Relaxed structures: I41/a CaWO4(001) on Fm-3m BaTe(100)

1 cell of CaWO4(001) on 1 of BaTe(100), with [010] along [011]; the film is strained by −4.9% and −4.9% in the plane and +4.2% along its normal. The learned potential PET-MAD placed the film on the substrate, for up to three pairs of terminations. DFT then relaxed up to 6 Å on each side of the interface, with the rest of the substrate held and the rest of the film rigid, and the same atoms of each slab alone.

The interface (6 Ba, 7 Ca, 28 O, 6 Te and 7 W atoms), relaxed in r2SCAN+rVV10:
54
Lattice="4.9642 0 0 0 4.9642 0 0 0 53.76" pbc="T T F"
Te 0.005 0.005 7.077
Ba 2.488 2.485 7.156
Ba 0.006 0.006 10.557
Te 2.486 2.489 10.578
Te 0 0 14.079
Ba 2.482 2.482 14.079
Ba 0 0 17.59
Te 2.482 2.482 17.59
Ba 2.481 2.473 21.091
Te 4.963 4.955 21.108
Te 2.481 2.465 24.572
Ba 4.963 4.948 24.614
O 4.188 1.076 27.169
O 0.775 3.853 27.167
Ca 2.471 2.454 27.872
W 4.957 4.94 28.315
O 1.301 0.922 29.127
O 3.638 3.994 29.106
O 3.799 1.523 29.932
O 1.144 3.39 29.927
W 4.961 2.449 30.923
Ca 2.477 4.931 30.981
O 4.129 3.64 31.949
O 0.83 1.261 31.954
O 3.311 1.243 32.871
O 1.648 3.656 32.875
W 2.48 2.448 33.883
Ca 4.962 4.93 33.885
O 1.28 1.609 34.898
O 3.695 3.272 34.889
O 3.693 0.788 35.81
O 1.282 4.091 35.802
Ca 4.962 2.447 36.815
W 2.479 4.93 36.818
O 1.649 1.175 37.826
O 3.311 3.724 37.829
O 4.13 1.173 38.737
O 0.829 3.725 38.734
Ca 2.48 2.448 39.748
W 4.962 4.93 39.746
O 1.212 0.79 40.751
O 3.763 4.092 40.761
O 3.726 1.629 41.695
O 1.246 3.254 41.7
W 4.962 2.448 42.678
Ca 2.48 4.929 42.717
O 0.813 1.228 43.677
O 4.146 3.67 43.676
O 3.324 1.187 44.669
O 1.635 3.711 44.668
W 2.478 2.447 45.621
Ca 4.96 4.929 45.602
O 1.302 1.598 46.625
O 3.648 3.3 46.626

The strained slab of I41/a CaWO4(001) alone (7 Ca, 28 O and 7 W atoms), relaxed in r2SCAN+rVV10:
42
Lattice="4.9642 0 0 0 4.9642 0 0 0 33.6" pbc="T T F"
O 4.111 1.122 7.019
O 0.847 3.764 7.018
Ca 2.477 2.44 8.032
W 4.96 4.923 8.037
O 1.254 0.816 8.988
O 3.7 4.063 8.984
O 3.743 1.61 9.944
O 1.213 3.268 9.944
W 4.961 2.439 10.944
Ca 2.478 4.921 10.922
O 0.814 1.204 11.932
O 4.144 3.675 11.929
O 3.311 1.233 12.857
O 1.647 3.645 12.86
W 2.479 2.437 13.869
Ca 4.961 4.92 13.871
O 1.28 1.599 14.884
O 3.694 3.262 14.874
O 3.692 0.778 15.796
O 1.281 4.08 15.788
Ca 4.962 2.437 16.801
W 2.479 4.919 16.803
O 1.648 1.165 17.811
O 3.311 3.713 17.814
O 4.13 1.163 18.723
O 0.828 3.715 18.72
Ca 2.479 2.438 19.733
W 4.961 4.919 19.732
O 1.212 0.78 20.737
O 3.762 4.081 20.746
O 3.725 1.618 21.681
O 1.246 3.243 21.686
W 4.962 2.438 22.663
Ca 2.479 4.919 22.702
O 0.813 1.217 23.663
O 4.145 3.659 23.662
O 3.323 1.177 24.654
O 1.635 3.7 24.654
W 2.477 2.437 25.607
Ca 4.96 4.919 25.587
O 1.301 1.587 26.611
O 3.648 3.29 26.612
